Relaxed surfaces of Pb8LiK7O12 (P1)

Miller indices refer to the conventional cell with roughly a = 8.4 Å, b = 8.4 Å, c = 8.4 Å, alpha = 90.0°, beta = 90.0°, gamma = 90.0°. A slab's termination, or an adsorbate's site, needn't be the most stable one. Unless it was free, the lattice is the bulk crystal's, which may come from another functional.

A (100) slab (14 K, 2 Li, 24 O and 16 Pb atoms), relaxed in r2SCAN with the first 28 atoms held:
56
Lattice="8.4751 0 0 -0.0118 8.4859 0 0 0 30.902" pbc="T T F"
K 0.196 4.346 12.03
K 4.041 4.121 12.051
O 2.39 6.572 12.2
O 1.967 2.279 12.262
Li 0.487 7.272 12.268
K 4.027 0.315 12.435
O 0.031 6.399 13.961
O 6.195 0.11 14.127
Pb 6.327 6.458 14.227
Pb 6.408 2.255 14.253
Pb 2.092 2.21 14.419
O 4.248 2.585 14.399
Pb 2.191 6.419 14.377
O 2.301 0.051 14.741
K 8.303 8.44 16.161
K 4.52 0.31 16.28
O 6.749 2.239 16.424
O 6.344 6.434 16.42
K 4.512 4.141 16.639
K 8.298 4.487 16.605
O 2.116 4.362 18.224
Pb 2.2 6.525 18.409
O 4.299 1.978 18.502
Pb 2.122 2.165 18.495
Pb 6.474 2.168 18.596
Pb 6.371 6.524 18.604
O 6.45 4.357 18.831
O 0.061 6.822 18.835
K 4.768 0.224 7.971
O 6.69 2.053 8.236
O 6.224 6.523 8.245
K 8.13 8.373 8.179
K 8.04 4.39 8.349
K 4.668 4.13 8.372
O 2.082 4.31 9.761
O 4.193 1.874 10.022
Pb 2.157 6.467 10.034
Pb 2.047 2.115 10.113
Pb 6.392 2.069 10.344
Pb 6.286 6.486 10.37
O 6.369 4.284 10.488
O 0.033 6.789 10.458
K 0.177 4.515 20.469
Li 0.58 7.482 20.544
O 1.853 2.317 20.616
K 4.086 4.077 20.597
O 2.458 6.663 20.573
K 4.199 0.388 20.838
O 0.103 6.904 22.246
O 5.908 0.058 22.827
Pb 1.769 2.122 22.755
O 3.875 2.577 22.833
Pb 2.236 6.473 22.757
O 2.687 0.081 23.151
Pb 7.594 7.885 23.846
Pb 4.485 1.031 24.21

A (100) slab (14 K, 2 Li, 24 O and 16 Pb atoms), relaxed in r2SCAN with the first 26 atoms held:
56
Lattice="8.4751 0 0 -0.0118 8.4859 0 0 0 30.7959" pbc="T T F"
O 2.07 4.304 12.042
Pb 2.154 6.467 12.228
O 4.253 1.92 12.32
Pb 2.076 2.106 12.313
Pb 6.427 2.11 12.415
Pb 6.324 6.466 12.423
O 6.403 4.298 12.65
O 0.014 6.764 12.654
K 0.196 4.346 14.23
K 4.041 4.121 14.251
O 2.39 6.572 14.4
O 1.967 2.279 14.462
Li 0.487 7.272 14.468
K 4.027 0.315 14.635
O 0.031 6.399 16.161
O 6.195 0.11 16.326
Pb 6.327 6.458 16.427
Pb 6.408 2.255 16.453
Pb 2.092 2.21 16.619
O 4.248 2.585 16.599
Pb 2.191 6.419 16.577
O 2.301 0.051 16.941
K 8.303 8.44 18.36
K 4.52 0.31 18.479
O 6.749 2.239 18.623
O 6.344 6.434 18.62
Pb 2.575 1.933 7.295
Pb 1.752 6.736 7.294
O 6.422 0.054 8.123
Pb 6.452 2.181 8.087
Pb 6.403 6.414 8.093
O 2.163 0.091 8.303
O 4.225 2.42 8.418
O 0.152 6.207 8.472
K 4.439 0.231 10.048
K 8.347 8.403 10.088
O 6.771 2.241 10.246
O 6.102 6.341 10.252
K 4.479 4.073 10.497
K 8.268 4.479 10.478
K 4.539 4.137 18.828
K 8.323 4.484 18.784
Pb 2.161 2.027 20.45
O 2.073 4.265 20.528
Pb 2.232 6.469 20.467
Pb 6.541 2.199 20.825
Pb 6.452 6.58 20.801
O 4.365 2.022 20.896
O 0.109 6.998 20.887
O 6.54 4.405 21.135
Li 1.036 8.146 22.318
O 1.627 1.509 22.425
K 4.016 4.312 22.409
K 0.456 4.454 22.557
O 2.456 6.674 22.557
K 3.873 0.309 22.951

A (001) slab (14 K, 2 Li, 24 O and 16 Pb atoms), relaxed in r2SCAN with the first 27 atoms held:
56
Lattice="8.3812 0 0 -0.0588 8.4857 0 0 0 31.0369" pbc="T T F"
Pb 2.005 2.109 12.134
O 4.198 2.148 12.14
Pb 6.383 2.073 12.154
O 6.595 4.242 12.229
Pb 2.002 6.312 12.21
Pb 6.345 6.429 12.251
O 4.175 6.343 12.539
K 3.963 0.143 14.102
K 4.38 4.099 14.089
O 6.627 1.779 14.318
O 1.751 2.169 14.315
K 8.188 4.209 14.488
Li 0.066 1.285 14.782
O 0.034 6.28 16.255
O 6.01 4.239 16.374
Pb 2.191 6.364 16.367
Pb 6.266 6.438 16.375
Pb 6.211 2.077 16.46
Pb 2.179 2.155 16.473
O 2.558 0.04 16.572
O 0.004 1.987 16.684
K 8.228 4.44 18.332
K 0.205 8.248 18.311
O 2.185 5.992 18.524
O 6.284 6.628 18.552
K 4.438 4.452 18.778
K 4.052 8.28 18.783
Pb 7.593 3.714 6.742
Pb 1.941 1.502 6.94
O -0.001 5.698 7.63
Pb 2.166 6.119 7.894
Pb 6.25 6.405 7.94
O 0.392 2.373 8.094
O 6.048 4.244 8.152
O 2.113 8.323 8.171
K 0.162 0.006 9.819
K 8.232 4.319 9.996
O 2.156 5.878 10.059
O 6.3 6.733 10.088
K 3.942 8.256 10.237
K 4.448 4.357 10.288
O 1.854 8.454 11.944
Pb 6.556 2.073 20.333
O 4.331 2.011 20.447
Pb 2.135 2.116 20.376
Pb 2.01 6.294 20.703
Pb 6.373 6.434 20.748
O 6.586 4.257 20.819
O 1.621 8.446 20.752
O 4.173 6.388 21.09
Li 0.502 0.881 22.216
O 7.041 1.482 22.3
K 4.294 3.89 22.349
K 4.179 0.337 22.457
O 1.95 2.296 22.472
K 8.24 3.719 22.886

A (010) slab (14 K, 2 Li, 24 O and 16 Pb atoms), relaxed in r2SCAN with the first 28 atoms held:
56
Lattice="8.3812 0 0 -0.0471 8.475 0 0 0 30.9109" pbc="T T F"
K 4.274 0.224 12.123
K 8.035 8.301 12.232
O 6.489 2.084 12.269
O 5.857 6.414 12.26
K 4.285 4.01 12.469
K 8.075 4.455 12.458
O 2.032 4.262 14.01
Pb 1.896 2.1 14.339
O 8.262 6.53 14.3
O 4.069 1.772 14.37
Pb 2.038 6.418 14.385
Pb 6.239 2.059 14.456
Pb 6.113 6.41 14.458
O 6.131 4.233 14.645
K 3.899 3.999 16.297
K 0.052 4.472 16.266
O 1.754 2.313 16.483
O 2.346 6.21 16.546
K 3.799 0.205 16.653
Li 8.236 7.998 17.793
O 6.415 8.461 18.289
O 8.174 6.095 18.493
Pb 1.84 2.17 18.621
Pb 6.218 2.15 18.586
Pb 6 6.319 18.583
O 4.033 2.164 18.66
Pb 1.967 6.306 18.662
O 1.539 8.464 18.678
K 0.428 4.541 7.827
K 3.234 0.133 8.032
K 3.863 3.966 8.032
O 1.822 2.402 8.14
O 2.483 6.09 8.305
Li -0.03 7.971 9.423
O 6.554 8.459 9.838
O 8.222 6.06 9.986
Pb 6.284 2.133 10.082
Pb 6.062 6.342 10.085
Pb 1.891 2.198 10.219
O 4.126 2.169 10.162
O 1.614 8.456 10.242
Pb 2.048 6.272 10.341
K 4.199 0.215 20.527
K 7.976 8.259 20.674
O 6.488 1.997 20.77
O 5.746 6.47 20.759
K 4.106 4.006 20.928
K 8.055 4.403 20.934
O 3.929 1.829 22.584
O 8.241 6.532 22.648
O 1.88 4.169 22.771
Pb 6.157 2.094 22.919
O 6.04 4.216 22.854
Pb 6 6.338 22.924
Pb 2.403 2.39 23.844
Pb 1.38 5.925 23.893

A (-111) slab (21 K, 3 Li, 36 O and 24 Pb atoms), relaxed in r2SCAN with the first 33 atoms held:
84
Lattice="11.8857 0 0 5.9102 10.389 0 0 0 30.3275" pbc="T T F"
Pb 8.942 1.633 12.664
Pb 3.023 1.759 12.673
Pb 11.777 6.914 12.661
Pb 5.949 6.933 12.785
Li 6.832 10.249 12.918
O 13.32 8.067 13.719
O 8.643 10.206 13.664
O 7.193 2.417 13.772
K 8.89 4.849 13.816
K 14.576 5.398 13.81
O 1.778 2.853 14.045
O 10.334 2.486 14.075
O 11.635 5.342 14.18
K 11.862 10.326 14.223
Pb 5.79 3.446 15.074
Pb 8.778 8.556 15.108
Pb 14.901 8.694 15.1
Pb 11.905 3.435 15.218
K 8.696 1.79 16.148
K 2.836 1.377 16.233
O 14.959 6.8 16.188
K 12.113 7.104 16.225
O 7.248 4.563 16.262
O 7.19 9.273 16.36
O 10.341 9.45 16.36
O 13.515 9.665 16.508
O 5.869 1.991 16.724
K 5.842 6.898 16.743
Pb 2.925 5.094 17.545
Pb 17.645 10.375 17.543
Pb 8.891 5.22 17.554
Pb 5.908 0.005 17.666
Li 6.79 3.321 17.799
Pb 8.948 8.338 7.881
Pb 5.525 3.552 8.004
Li 14.066 8.292 8.602
O 7.135 4.534 8.903
O 7.345 9.237 8.938
K 8.497 1.845 8.996
O 15.129 6.967 9.06
O 10.279 9.381 9.061
K 2.983 1.288 9.151
O 5.643 1.93 9.329
K 5.809 6.963 9.36
O 13.636 9.848 9.358
Pb 8.879 5.201 10.131
Pb 14.823 5.218 10.149
Pb 17.725 10.338 10.147
Pb 11.857 10.302 10.324
O 9.087 3.327 11.204
O 1.372 1.086 11.335
O 13.193 5.812 11.448
K 14.851 8.351 11.424
K 8.749 8.677 11.369
K 6.158 3.627 11.484
O 4.488 5.838 11.642
O 7.66 6.171 11.627
O 5.897 8.92 11.787
K 11.885 3.466 11.866
O 1.358 1.22 18.474
O 13.095 5.975 18.611
K 14.771 8.285 18.625
O 8.453 3.345 18.68
K 8.598 8.92 18.739
O 4.357 5.961 18.928
O 7.672 6.379 18.889
K 11.905 3.52 19.05
O 5.584 8.869 19.19
Pb 9.173 1.408 19.665
Pb 3.026 1.917 19.856
Pb 11.79 7.007 20.034
Pb 5.911 6.908 20.099
O 3.108 0.064 20.805
K 8.767 4.674 20.988
K 14.572 5.316 21.05
K 0.549 0.26 21.137
O 10.386 2.36 21.119
O 7.829 0.433 21.183
O 13.47 2.914 21.21
O 11.349 5.259 21.153
O 13.524 7.759 21.265
K 11.281 10.121 21.683
Pb 14.7 9.24 22.159
Pb 11.773 3.495 22.398
